Relaxed structures from a DFT study of one Ar atom in amorphous Si4O5N2

They can include metastable forms, forms that only their symmetry keeps from distorting, and reference structures, such as a clean host or a free molecule. Many lattices were held, and may come from another functional. Learned potentials proposed many of the starting structures, and made any amorphous part.

A cell of the film with one added Ar (1 Ar, 20 N, 50 O and 40 Si atoms), relaxed in r2SCAN+rVV10:
111
Lattice="11.5754 -0.0399 0.2041 -0.0436 11.2367 -0.0769 0.205 -0.0752 11.602" pbc="T T T"
N 1.147 5.135 0.272
O 4.807 6.02 0.339
Si 11.481 6.278 0.257
O 3.182 8.761 0.274
O 0.656 7.748 0.384
O 8.953 7.995 0.439
O 8.934 1.248 0.522
Si 10.394 0.543 0.691
O 6.297 0.971 0.996
Si 1.969 8.296 1.224
O 6.079 8.77 1.373
N 10.292 5.96 1.531
Si 2.421 0.086 1.765
Si 4.155 6.012 1.829
Si 1.825 5.39 1.9
Si 9.464 7.472 1.889
O 11.113 3.135 2.015
N 2.656 6.897 1.957
N 1.487 9.803 1.999
O 3.957 11.068 2.033
N 3.267 4.472 2.174
N 10.978 0.369 2.309
Si 5.308 0.801 2.28
N 1.913 1.644 2.438
O 10.495 8.676 2.411
Si 10.706 4.638 2.603
Si 0.185 1.884 2.667
O 4.658 2.229 2.702
O 5.35 6.62 2.748
Si 6.428 7.851 2.664
Si 11.443 9.978 2.732
Si 3.185 2.884 2.948
N 8.097 7.316 2.9
N 0.613 5.291 3.104
O 6.186 0.116 3.433
O 9.647 4.289 3.81
N 6.504 8.736 4.157
O 11.551 10.089 4.348
N 11.427 2.336 4.509
Si 8.047 8.01 4.49
N 2.747 3.068 4.604
O 9.096 9.215 4.625
Si 6.234 10.345 4.613
Ar 6.253 4.242 4.731
Si 0.551 5.824 4.733
O 8.677 1.959 4.797
Si 9.865 3.068 4.88
Si 1.129 2.993 5.263
O 10.629 6.476 5.294
Si 10.326 9.934 5.364
N 1.36 7.114 5.514
O 4.949 10.422 5.589
O 7.382 11.008 5.561
O 0.706 4.514 5.671
O 8.103 6.982 5.731
Si 8.549 0.846 5.999
O 9.989 0.111 6.053
O 4.558 1.696 6.116
Si 3.32 2.714 6.2
O 9.827 3.559 6.437
Si 11.339 7.478 6.393
O 10.716 8.941 6.551
N 1.701 2.277 6.721
Si 4.817 0.285 6.837
Si 1.884 7.204 7.147
O 2.605 8.633 7.198
O 3.8 3.851 7.254
Si 7.998 6.664 7.307
N 8.423 1.545 7.551
O 7.194 5.287 7.576
O 3.455 11.076 7.559
O 2.818 6.106 7.791
N 0.281 7.24 7.809
O 6.012 0.398 7.925
Si 9.559 2.816 7.877
O 7.12 7.874 7.896
O 9.397 6.574 8.118
Si 3.432 9.582 8.148
Si 1.032 2.436 8.295
O 4.955 9.075 8.332
O 10.98 2.316 8.444
O 6.327 2.944 8.445
Si 3 4.643 8.421
Si 7.025 1.479 8.543
Si 7.222 4.24 8.815
Si 5.895 7.927 8.923
O 8.789 3.77 8.959
N 1.55 3.911 9.036
Si 10.56 7.189 9.112
O 1.625 1.22 9.224
O 5.036 6.597 9.178
O 2.789 9.633 9.604
O 9.877 8.581 9.672
N 3.678 4.654 10.01
O 7.373 1.246 10.108
O 6.572 4.826 10.18
Si 5.088 5.501 10.391
O 10.992 6.279 10.401
O 6.521 8.099 10.404
Si 2.18 4.096 10.677
Si 1.704 1.256 10.842
Si 3.52 10.019 10.981
O 5.143 10.229 10.998
Si 9.336 9.212 11.078
O 2.373 2.646 11.345
N 7.874 10.141 11.255
Si 7.725 0.6 11.548
O 11.717 1.288 11.486
Si 6.406 9.29 11.467
N 2.639 0.084 11.637
O 10.503 10.207 11.597

A cell of the film with one added Ar (1 Ar, 20 N, 50 O and 40 Si atoms), relaxed in r2SCAN+rVV10:
111
Lattice="11.5754 -0.0399 0.2041 -0.0436 11.2367 -0.0769 0.205 -0.0752 11.602" pbc="T T T"
N 1.152 5.135 0.28
O 4.801 6.014 0.323
Si 11.489 6.279 0.259
O 3.191 8.761 0.273
O 0.667 7.748 0.386
O 8.956 7.998 0.44
O 8.933 1.246 0.523
Si 10.393 0.542 0.691
O 6.296 0.981 0.992
Si 1.979 8.296 1.227
O 6.084 8.778 1.366
N 10.3 5.963 1.532
Si 2.427 0.087 1.769
Si 4.165 6.008 1.819
Si 1.832 5.393 1.908
Si 9.474 7.475 1.887
O 11.119 3.138 2.017
N 2.669 6.897 1.961
N 1.498 9.802 2.003
O 3.964 11.078 2.033
N 3.272 4.472 2.179
N 10.984 0.369 2.307
Si 5.314 0.811 2.281
N 1.918 1.644 2.444
O 10.505 8.677 2.408
Si 10.713 4.641 2.606
Si 6.443 7.854 2.65
Si 0.189 1.886 2.668
O 4.667 2.236 2.72
O 5.382 6.609 2.712
Si 11.452 9.979 2.73
N 8.108 7.321 2.897
Si 3.188 2.886 2.957
N 0.619 5.294 3.11
O 6.197 0.123 3.427
O 9.651 4.292 3.811
N 6.512 8.743 4.142
O 11.559 10.093 4.346
N 11.424 2.335 4.509
Si 8.054 8.019 4.484
N 2.743 3.069 4.612
O 9.1 9.227 4.612
Si 6.238 10.348 4.604
Si 0.551 5.826 4.74
O 8.665 1.971 4.797
Si 9.863 3.07 4.881
Si 1.122 2.991 5.268
O 10.628 6.48 5.291
Si 10.329 9.944 5.356
N 1.357 7.112 5.527
O 4.95 10.428 5.577
O 7.383 11.007 5.558
O 0.702 4.514 5.676
Ar 4.835 6.347 5.655
O 8.113 6.997 5.729
O 9.99 0.124 6.037
Si 8.545 0.85 5.994
O 4.557 1.703 6.124
Si 3.31 2.711 6.209
O 9.835 3.551 6.441
Si 11.332 7.486 6.391
O 10.71 8.95 6.545
N 1.692 2.272 6.726
Si 4.816 0.284 6.831
Si 1.866 7.204 7.165
O 2.601 8.625 7.205
O 3.777 3.854 7.264
Si 7.996 6.656 7.3
O 7.202 5.269 7.549
O 3.453 11.07 7.548
N 8.421 1.538 7.55
N 0.261 7.253 7.81
O 6.009 0.391 7.922
Si 9.558 2.806 7.878
O 2.763 6.104 7.853
O 7.112 7.859 7.894
O 9.386 6.565 8.127
Si 3.43 9.58 8.146
Si 1.025 2.422 8.303
O 4.953 9.071 8.326
O 6.323 2.938 8.436
Si 2.977 4.631 8.437
Si 7.022 1.474 8.54
O 10.973 2.298 8.451
Si 7.22 4.234 8.8
Si 5.886 7.918 8.918
O 8.786 3.762 8.956
N 1.535 3.893 9.055
Si 10.548 7.189 9.116
O 1.627 1.207 9.228
O 5.024 6.588 9.167
O 2.79 9.637 9.604
O 9.865 8.582 9.67
N 3.675 4.634 10.015
O 7.371 1.248 10.105
O 6.57 4.827 10.161
Si 5.082 5.49 10.379
O 10.995 6.285 10.405
O 6.509 8.097 10.4
Si 2.177 4.084 10.691
Si 1.702 1.249 10.846
Si 3.521 10.02 10.981
O 5.143 10.236 10.992
Si 9.332 9.214 11.077
N 7.871 10.143 11.247
O 2.371 2.635 11.358
Si 7.723 0.603 11.545
O 11.714 1.288 11.483
Si 6.403 9.292 11.458
N 2.636 0.079 11.641
O 10.501 10.207 11.595

A cell of the film with one added Ar (1 Ar, 20 N, 50 O and 40 Si atoms), relaxed in r2SCAN+rVV10:
111
Lattice="11.5754 -0.0399 0.2041 -0.0436 11.2367 -0.0769 0.205 -0.0752 11.602" pbc="T T T"
N 2.447 0.204 0.062
N 1.131 5.174 0.293
Si 11.462 6.307 0.278
O 3.172 8.791 0.27
O 4.82 6.028 0.356
O 0.645 7.778 0.391
O 8.944 1.256 0.532
O 8.92 8.005 0.476
Si 10.401 0.542 0.695
O 6.296 1.013 1.013
Si 1.966 8.316 1.227
O 6.038 8.777 1.381
N 10.278 5.976 1.555
Si 2.428 0.104 1.791
Si 4.149 6.022 1.841
Si 1.816 5.413 1.915
Si 9.444 7.482 1.917
O 11.121 3.143 2.026
N 2.655 6.917 1.959
N 1.492 9.819 2.014
O 3.966 11.094 2.062
N 3.256 4.492 2.192
N 10.986 0.375 2.316
Si 5.313 0.834 2.299
O 10.495 8.678 2.421
N 1.916 1.659 2.463
Si 10.702 4.644 2.615
Si 0.188 1.893 2.681
O 4.664 2.26 2.728
Si 6.395 7.868 2.677
Si 11.444 9.981 2.744
O 5.337 6.621 2.775
N 8.064 7.335 2.915
Si 3.183 2.904 2.97
N 0.608 5.301 3.119
O 6.205 0.15 3.442
O 9.64 4.277 3.813
N 6.457 8.762 4.168
O 11.538 10.072 4.365
N 11.431 2.339 4.527
Si 8.009 8.053 4.489
O 9.035 9.287 4.54
N 2.753 3.077 4.627
Si 6.217 10.378 4.625
Si 0.539 5.82 4.75
O 8.668 1.968 4.823
Si 9.865 3.068 4.895
Si 1.134 2.995 5.283
O 10.591 6.399 5.312
Si 10.276 9.923 5.336
N 1.297 7.137 5.535
O 4.923 10.495 5.585
O 7.362 11.024 5.592
O 0.727 4.52 5.69
O 8.097 7.042 5.74
Si 8.544 0.851 6.021
O 9.977 0.1 6.051
O 4.58 1.774 6.189
Si 3.324 2.772 6.235
Si 11.255 7.435 6.403
O 9.845 3.558 6.452
O 10.541 8.855 6.489
N 1.711 2.314 6.755
Si 4.816 0.334 6.86
Si 1.822 7.27 7.165
O 2.517 8.715 7.203
O 3.768 3.954 7.257
Si 7.966 6.681 7.306
O 7.167 5.294 7.549
N 8.442 1.546 7.58
O 3.45 11.122 7.571
O 2.781 6.208 7.841
N 0.218 7.275 7.824
O 6.018 0.402 7.948
Si 9.57 2.829 7.897
O 7.093 7.889 7.904
O 9.36 6.561 8.124
Si 3.397 9.625 8.147
Si 1.051 2.513 8.327
O 4.907 9.073 8.311
O 6.329 2.948 8.445
Si 2.979 4.732 8.442
O 10.997 2.365 8.487
Si 7.033 1.488 8.562
Ar 11.51 10.559 8.552
Si 7.211 4.256 8.8
Si 5.864 7.95 8.924
O 8.78 3.795 8.953
N 1.528 4.002 9.059
Si 10.503 7.188 9.135
O 5.03 6.608 9.186
O 1.732 1.357 9.269
O 2.776 9.687 9.614
O 9.775 8.549 9.702
N 3.67 4.692 10.028
O 7.377 1.264 10.128
O 6.57 4.842 10.171
Si 5.092 5.518 10.404
O 10.964 6.295 10.425
O 6.486 8.14 10.404
Si 2.17 4.148 10.699
Si 1.728 1.317 10.883
Si 3.511 10.059 10.991
O 5.132 10.27 11.008
Si 9.298 9.215 11.11
N 7.851 10.16 11.292
O 2.353 2.715 11.411
O 11.726 1.277 11.476
Si 6.379 9.315 11.483
Si 7.723 0.622 11.571
O 10.483 10.203 11.606

A cell of the film with one added Ar (1 Ar, 20 N, 50 O and 40 Si atoms), relaxed in r2SCAN+rVV10:
111
Lattice="11.5754 -0.0399 0.2041 -0.0436 11.2367 -0.0769 0.205 -0.0752 11.602" pbc="T T T"
N 1.17 5.115 0.246
Si 11.505 6.258 0.23
O 3.205 8.741 0.246
O 4.827 6.007 0.307
O 0.681 7.729 0.357
O 8.979 7.973 0.412
O 8.956 1.224 0.494
Si 10.417 0.522 0.664
O 6.315 0.942 0.969
Si 1.993 8.276 1.198
O 6.099 8.74 1.345
Ar 7.323 4.028 1.538
N 10.319 5.943 1.507
Si 2.443 0.066 1.74
Si 4.182 5.99 1.802
Si 1.851 5.371 1.873
N 2.684 6.877 1.931
Si 9.49 7.454 1.862
O 11.132 3.117 1.992
N 1.511 9.783 1.972
O 3.978 11.05 2.009
N 3.292 4.45 2.144
N 11.001 0.35 2.282
Si 5.33 0.78 2.256
N 1.935 1.625 2.412
O 10.518 8.658 2.385
Si 0.206 1.866 2.642
Si 10.733 4.622 2.581
Si 6.452 7.826 2.639
O 4.684 2.208 2.689
O 5.379 6.588 2.727
Si 11.467 9.959 2.705
Si 3.208 2.864 2.924
N 8.123 7.298 2.872
N 0.641 5.273 3.078
O 6.212 0.092 3.403
O 9.682 4.282 3.797
N 6.528 8.714 4.13
O 11.574 10.072 4.321
N 11.448 2.317 4.485
Si 8.072 7.99 4.462
N 2.768 3.051 4.579
O 9.119 9.195 4.602
Si 6.259 10.323 4.585
Si 0.575 5.811 4.707
O 8.689 1.956 4.776
Si 9.889 3.054 4.861
Si 1.149 2.977 5.237
O 10.654 6.468 5.264
Si 10.349 9.921 5.337
N 1.385 7.1 5.488
O 7.405 10.992 5.531
O 0.727 4.5 5.644
O 4.974 10.403 5.56
O 8.127 6.957 5.698
O 10.009 0.102 6.015
Si 8.567 0.834 5.971
O 4.58 1.678 6.084
Si 3.339 2.692 6.174
O 9.858 3.539 6.42
Si 11.364 7.469 6.365
O 10.744 8.933 6.527
N 1.72 2.259 6.695
Si 4.84 0.267 6.806
Si 1.906 7.184 7.122
O 3.822 3.826 7.23
O 2.636 8.608 7.176
Si 8.018 6.634 7.272
N 8.445 1.525 7.528
O 7.216 5.252 7.525
O 3.477 11.058 7.526
O 2.834 6.079 7.76
N 0.301 7.223 7.781
O 6.033 0.379 7.896
Si 9.581 2.795 7.856
O 7.136 7.841 7.862
O 9.416 6.55 8.089
Si 3.459 9.566 8.121
Si 1.053 2.414 8.271
O 4.985 9.068 8.305
O 11 2.293 8.427
O 6.345 2.921 8.424
Si 3.02 4.619 8.394
Si 7.046 1.458 8.519
Si 7.24 4.221 8.779
O 8.806 3.75 8.934
Si 5.916 7.911 8.893
N 1.571 3.889 9.011
Si 10.579 7.167 9.084
O 1.649 1.198 9.198
O 5.04 6.591 9.15
O 9.897 8.559 9.643
O 2.815 9.617 9.576
N 3.7 4.635 9.982
O 7.393 1.222 10.083
O 6.59 4.826 10.134
Si 5.105 5.491 10.359
O 11.014 6.259 10.374
O 6.55 8.078 10.372
Si 2.202 4.076 10.652
Si 1.727 1.236 10.816
Si 3.544 9.999 10.955
O 5.168 10.205 10.972
Si 9.36 9.19 11.05
N 7.897 10.117 11.231
O 2.397 2.625 11.318
Si 6.43 9.264 11.44
Si 7.746 0.576 11.523
O 11.741 1.268 11.461
N 2.663 0.064 11.611
O 10.527 10.186 11.568

A cell of the film (20 N, 50 O and 40 Si atoms), relaxed in r2SCAN+rVV10:
110
Lattice="11.5754 -0.0399 0.2041 -0.0436 11.2367 -0.0769 0.205 -0.0752 11.602" pbc="T T T"
N 1.148 5.136 0.274
O 4.81 6.017 0.34
Si 11.482 6.279 0.258
O 3.183 8.761 0.272
O 0.659 7.748 0.387
O 8.955 7.994 0.44
O 8.934 1.247 0.524
Si 10.394 0.543 0.691
O 6.296 0.98 0.997
Si 1.972 8.295 1.226
O 6.074 8.757 1.374
N 10.294 5.961 1.532
Si 2.422 0.087 1.767
Si 4.159 6.007 1.832
Si 1.827 5.391 1.901
Si 9.466 7.473 1.889
O 11.115 3.137 2.017
N 2.663 6.896 1.959
N 1.491 9.803 2.001
O 3.959 11.075 2.034
N 3.267 4.47 2.175
N 10.981 0.369 2.309
Si 5.31 0.806 2.283
N 1.914 1.645 2.442
O 10.496 8.678 2.411
Si 10.708 4.64 2.605
Si 0.186 1.886 2.669
O 4.664 2.232 2.72
Si 6.429 7.843 2.667
Si 11.446 9.978 2.731
O 5.359 6.603 2.756
N 8.1 7.317 2.901
Si 3.186 2.884 2.953
N 0.615 5.294 3.106
O 6.192 0.11 3.426
O 9.649 4.293 3.812
N 6.505 8.733 4.158
O 11.551 10.09 4.347
N 11.425 2.338 4.511
Si 8.049 8.009 4.49
N 2.745 3.071 4.608
O 9.096 9.214 4.627
Si 6.236 10.343 4.61
Si 0.551 5.829 4.735
O 8.667 1.971 4.8
Si 9.863 3.072 4.883
Si 1.126 2.996 5.265
O 10.63 6.483 5.293
Si 10.326 9.939 5.363
N 1.36 7.118 5.517
O 4.949 10.427 5.583
O 7.382 11.01 5.557
O 0.704 4.519 5.672
O 8.104 6.978 5.727
O 9.987 0.119 6.043
Si 8.545 0.851 5.997
O 4.559 1.702 6.116
Si 3.317 2.714 6.203
O 9.832 3.559 6.441
Si 11.339 7.486 6.392
O 10.719 8.95 6.553
N 1.698 2.279 6.723
Si 4.818 0.287 6.833
Si 1.881 7.206 7.151
O 2.605 8.633 7.203
O 3.797 3.852 7.257
Si 7.994 6.654 7.302
N 8.423 1.544 7.552
O 7.191 5.273 7.558
O 3.456 11.078 7.553
O 2.812 6.105 7.794
N 0.276 7.243 7.809
O 6.013 0.396 7.922
Si 9.558 2.814 7.879
O 7.114 7.862 7.892
O 9.391 6.569 8.12
Si 3.434 9.586 8.147
Si 1.03 2.436 8.298
O 4.957 9.08 8.331
Si 2.997 4.643 8.423
Si 7.025 1.475 8.544
O 10.978 2.314 8.45
O 6.324 2.938 8.45
Si 7.218 4.238 8.808
Si 5.893 7.928 8.922
O 8.785 3.769 8.958
N 1.548 3.91 9.04
Si 10.555 7.188 9.112
O 1.627 1.22 9.226
O 5.026 6.603 9.182
O 2.792 9.639 9.604
O 9.871 8.581 9.671
N 3.677 4.654 10.012
O 7.375 1.239 10.108
O 6.571 4.833 10.17
Si 5.087 5.503 10.391
O 10.992 6.282 10.402
O 6.524 8.102 10.401
Si 2.179 4.096 10.68
Si 1.703 1.256 10.844
Si 3.521 10.021 10.983
O 5.144 10.229 11.002
Si 9.335 9.211 11.079
O 2.373 2.645 11.347
N 7.873 10.14 11.265
O 11.716 1.289 11.486
Si 6.405 9.286 11.471
N 2.638 0.084 11.639
Si 7.724 0.6 11.552
O 10.503 10.208 11.595

A cell of the film with one added Ar (1 Ar, 20 N, 50 O and 40 Si atoms), relaxed in r2SCAN+rVV10:
111
Lattice="11.6314 -0.2561 0.1706 -0.2457 10.8403 -0.216 0.1691 -0.2202 11.2723" pbc="T T T"
Si 8.283 3.307 0.14
O 3.54 6.218 0.207
O 6.759 9.869 0.21
N 11.217 9.053 0.434
N 8.322 8.079 0.642
O 5.249 1.034 0.847
O 2.015 8.137 0.834
O 7.957 4.721 0.91
O 10.864 0.742 1.007
O 5.445 4.874 1.038
N 2.628 1.932 1.261
O 8.958 2.377 1.289
Si 9.832 8.467 1.318
Si 3 7.036 1.502
Si 0.615 8.65 1.484
Si 7.585 9.44 1.578
O 0.088 3.107 1.842
Si 4.094 1.386 1.935
Si 10.374 1.906 1.981
Si 6.769 4.995 1.954
N 10.852 7.412 2.215
N 9.078 9.709 2.347
Si 1.542 2.622 2.44
O 4.266 7.548 2.414
O 2.049 6.299 2.562
O 6.681 6.455 2.647
O 6.447 9.671 2.691
O 4.553 2.632 2.85
N 1.066 9.548 2.833
O 3.762 0.13 2.95
O 6.831 3.889 3.126
O 2.03 3.892 3.34
Si 5.337 6.908 3.454
N 1.396 1.373 3.598
N 10.168 1.381 3.589
Si 2.33 -0.074 3.7
O 6.625 1.36 3.654
O 11.433 5.167 3.706
Si 1.428 5.332 3.689
Si 10.667 6.608 3.706
Si 5.865 2.767 3.761
Si 9.605 -0.228 3.989
Si 6.725 -0.157 4.163
O 4.678 5.607 4.217
O 9.121 6.375 4.19
Si 0.332 9.406 4.407
Si 11.55 1.117 4.63
O 5.876 7.873 4.623
N 10.741 10.321 4.761
N 7.964 10.557 4.789
N 11.519 7.553 4.893
O 5.23 10.329 4.893
N 1.798 10.117 5.118
O 1.705 5.867 5.226
N 5.433 3.207 5.362
Si 5.386 4.944 5.537
O 6.872 5.573 5.545
Si 8.452 5.819 5.571
O 0.127 2.327 5.74
Si 5.271 8.912 5.68
O 9.111 4.376 5.874
Si 0.761 6.992 5.953
O 3.782 8.496 6.019
O 9.095 1.878 6.397
Si 8.203 0.551 6.514
Si 2.476 9.334 6.483
O 6.735 1.188 6.706
Si 5.432 2.135 6.713
O 8.771 6.833 6.798
O 4.625 5.368 6.902
O 1.475 8.118 6.863
O 4.239 1.077 7.046
O 6.141 9.034 7.016
Si 9.072 3.337 7.095
O 11.296 6.119 7.127
Si 11.547 2.004 7.515
N 8.308 10.478 7.722
O 11.138 0.438 7.836
Si 10.038 6.913 7.81
O 2.842 10.08 7.903
N 10.49 3.283 7.99
O 10.293 8.515 8.03
O 1.311 2.667 8.068
N 5.362 3.086 8.094
O 7.89 3.751 8.154
Si 4.519 4.565 8.318
Si 6.841 9.73 8.301
Si 9.925 10.116 8.261
Si 4.22 0.342 8.532
O 2.97 4.595 8.736
O 9.815 5.881 9.082
Ar 3.786 7.649 9.065
N 5.864 -0.061 9.206
Si 6.61 3.537 9.159
Si 1.644 3.802 9.191
O 7.361 8.476 9.224
Si 10.493 4.386 9.312
O 0.432 4.832 9.504
N 5.614 4.936 9.606
O 10.157 10.314 9.849
N 3.956 1.267 9.972
O 9.633 3.584 10.431
O 1.407 0.346 10.509
Si 5.673 1.117 10.528
N 6.996 2.447 10.481
O 1.868 2.99 10.548
Si 7.234 8.155 10.794
Si 2.497 1.534 10.856
Si 11.342 10.36 10.963
Si 5.258 5.677 11.091
O 6.077 7.08 11.11

A cell of the film with one added Ar (1 Ar, 20 N, 50 O and 40 Si atoms), relaxed in r2SCAN+rVV10:
111
Lattice="11.6314 -0.2561 0.1706 -0.2457 10.8403 -0.216 0.1691 -0.2202 11.2723" pbc="T T T"
Si 8.252 3.336 0.112
O 3.54 6.382 0.11
O 6.799 9.921 0.164
N 11.225 9.118 0.432
N 8.335 8.111 0.617
O 5.249 1.042 0.829
O 10.811 0.801 0.922
O 7.904 4.754 0.854
O 2.061 8.285 0.89
O 5.39 4.966 0.997
N 2.614 1.914 1.228
O 8.932 2.433 1.28
Si 9.842 8.509 1.294
Si 3.024 7.126 1.464
Si 0.618 8.725 1.489
Si 7.595 9.477 1.546
O 0.087 3.123 1.798
Si 4.083 1.388 1.91
Si 10.359 1.942 1.94
Si 6.727 5.032 1.906
N 10.863 7.453 2.18
N 9.081 9.74 2.327
Si 1.54 2.64 2.398
O 4.289 7.593 2.395
O 2.067 6.326 2.473
O 6.689 6.486 2.609
O 6.442 9.708 2.644
O 4.524 2.649 2.815
N 1.036 9.613 2.846
O 3.756 0.148 2.944
O 6.783 3.919 3.071
O 2.04 3.927 3.262
Si 5.357 6.943 3.429
N 10.173 1.409 3.549
N 1.399 1.421 3.589
O 6.605 1.392 3.622
O 11.442 5.207 3.638
Si 1.438 5.368 3.605
Si 2.325 -0.031 3.704
Si 5.835 2.794 3.726
Si 10.665 6.642 3.663
Si 9.605 -0.194 3.965
Si 6.718 -0.127 4.123
O 9.122 6.387 4.146
O 4.686 5.646 4.186
Si 0.322 9.45 4.417
Si 11.545 1.161 4.607
O 5.928 7.9 4.591
N 10.73 10.37 4.761
N 11.502 7.586 4.858
O 5.237 10.348 4.866
N 8.201 -0.247 4.965
O 1.714 5.895 5.143
N 1.803 10.16 5.121
N 5.41 3.228 5.333
Si 5.383 4.969 5.505
O 6.877 5.579 5.511
Si 8.456 5.836 5.531
Si 5.294 8.926 5.645
O 0.115 2.376 5.714
O 9.117 4.398 5.845
Si 0.762 7.002 5.884
O 3.803 8.481 5.94
O 9.087 1.907 6.354
Si 2.515 9.325 6.442
Si 8.195 0.583 6.474
O 6.728 1.221 6.686
Si 5.411 2.151 6.69
O 8.78 6.849 6.755
O 1.49 8.126 6.768
O 4.62 5.407 6.865
O 4.239 1.069 7.037
O 6.134 9.05 6.999
Si 9.059 3.359 7.065
O 11.313 6.124 7.075
Si 11.542 2.029 7.488
N 8.32 10.499 7.667
O 11.148 0.461 7.801
Si 10.056 6.924 7.758
O 2.934 9.99 7.891
O 1.306 2.686 8.044
N 10.473 3.295 7.969
O 10.314 8.529 7.962
N 5.33 3.115 8.064
O 7.867 3.768 8.118
Si 9.935 10.127 8.204
Si 4.496 4.602 8.276
Si 6.866 9.751 8.265
Si 4.252 0.311 8.514
O 2.943 4.653 8.682
O 9.83 5.9 9.037
Si 6.583 3.566 9.125
N 5.895 -0.053 9.188
Si 1.647 3.819 9.163
O 7.421 8.51 9.18
Si 10.478 4.393 9.288
O 0.407 4.795 9.513
Ar 1.611 7.499 9.465
N 5.593 4.981 9.561
O 10.156 10.301 9.796
N 3.966 1.238 9.948
O 9.598 3.608 10.4
O 1.387 0.39 10.451
Si 5.678 1.121 10.508
N 6.968 2.475 10.453
O 1.944 3.021 10.512
Si 2.508 1.539 10.818
Si 7.27 8.204 10.75
Si 5.246 5.762 11.028
O 6.09 7.148 11.03
Si 11.575 -0.441 11.133

A cell of the film with one added Ar (1 Ar, 20 N, 50 O and 40 Si atoms), relaxed in r2SCAN+rVV10:
111
Lattice="11.6314 -0.2561 0.1706 -0.2457 10.8403 -0.216 0.1691 -0.2202 11.2723" pbc="T T T"
Si 8.243 3.281 0.141
O 3.517 6.311 0.113
O 6.775 9.843 0.199
N 11.22 9.065 0.447
N 8.33 8.047 0.642
O 2.039 8.229 0.84
O 5.247 1.004 0.883
O 7.885 4.714 0.853
O 10.779 0.729 0.981
O 5.368 4.9 1.034
N 2.618 1.865 1.278
O 8.91 2.385 1.32
Si 9.838 8.457 1.315
Si 2.999 7.078 1.453
Si 0.62 8.677 1.5
Si 7.584 9.407 1.575
O 0.061 3.06 1.821
Si 6.719 4.979 1.923
Si 4.086 1.35 1.971
Si 10.33 1.885 1.982
N 10.863 7.416 2.213
N 9.071 9.685 2.348
Si 1.517 2.589 2.418
O 4.262 7.509 2.407
O 2.013 6.322 2.47
O 6.671 6.429 2.634
O 6.438 9.626 2.682
O 4.541 2.589 2.904
N 1.051 9.553 2.87
O 3.749 0.107 3
O 6.816 3.855 3.073
O 2.022 3.917 3.207
Si 5.33 6.869 3.452
O 6.643 1.312 3.624
N 1.378 1.382 3.63
N 10.147 1.357 3.592
Si 1.417 5.345 3.598
Si 2.314 -0.076 3.748
O 11.421 5.16 3.659
Si 10.662 6.604 3.693
Si 5.897 2.726 3.76
Si 9.593 -0.257 3.99
Si 6.722 -0.2 4.153
O 4.696 5.553 4.218
O 9.123 6.349 4.176
Si 0.317 9.393 4.439
Si 11.519 1.103 4.647
O 5.875 7.842 4.612
N 10.721 10.304 4.774
N 7.955 10.516 4.788
N 11.498 7.537 4.901
O 5.233 10.297 4.893
O 1.709 5.875 5.136
N 1.78 10.102 5.168
N 5.566 3.162 5.383
Si 5.431 4.903 5.537
O 6.892 5.574 5.526
Si 8.47 5.792 5.562
Si 5.266 8.873 5.673
O 0.056 2.287 5.78
Ar 2.7 3.184 5.857
O 9.104 4.34 5.876
Si 0.763 6.951 5.928
O 3.774 8.44 5.977
O 9.066 1.844 6.405
Si 8.203 0.499 6.517
Si 2.488 9.268 6.502
Si 5.446 2.07 6.732
O 6.735 1.113 6.757
O 8.796 6.798 6.79
O 4.663 5.337 6.897
O 1.486 8.048 6.863
O 6.109 8.987 7.029
O 4.271 0.977 7.075
Si 9.039 3.305 7.1
O 11.313 6.053 7.108
Si 11.493 1.948 7.558
N 8.311 10.407 7.707
O 11.117 0.373 7.838
Si 10.062 6.857 7.801
O 2.909 9.938 7.948
N 10.451 3.243 8.01
O 10.322 8.456 8.031
N 5.32 3.035 8.102
O 1.225 2.576 8.186
O 7.849 3.718 8.153
Si 4.487 4.525 8.298
Si 6.847 9.676 8.3
Si 9.917 10.045 8.259
Si 4.249 0.243 8.562
O 2.922 4.576 8.671
O 9.821 5.839 9.077
N 5.885 -0.129 9.243
Si 6.569 3.5 9.162
Si 1.633 3.769 9.222
O 7.397 8.429 9.212
Si 10.475 4.339 9.331
O 0.409 4.776 9.546
N 5.572 4.905 9.593
O 10.131 10.257 9.845
N 3.961 1.18 9.992
O 9.61 3.542 10.446
O 1.363 0.38 10.502
N 6.965 2.411 10.486
Si 5.673 1.058 10.555
O 1.982 3.01 10.582
Si 7.255 8.128 10.783
Si 2.51 1.506 10.864
Si 11.313 10.358 10.957
Si 5.227 5.687 11.057
O 6.081 7.067 11.071
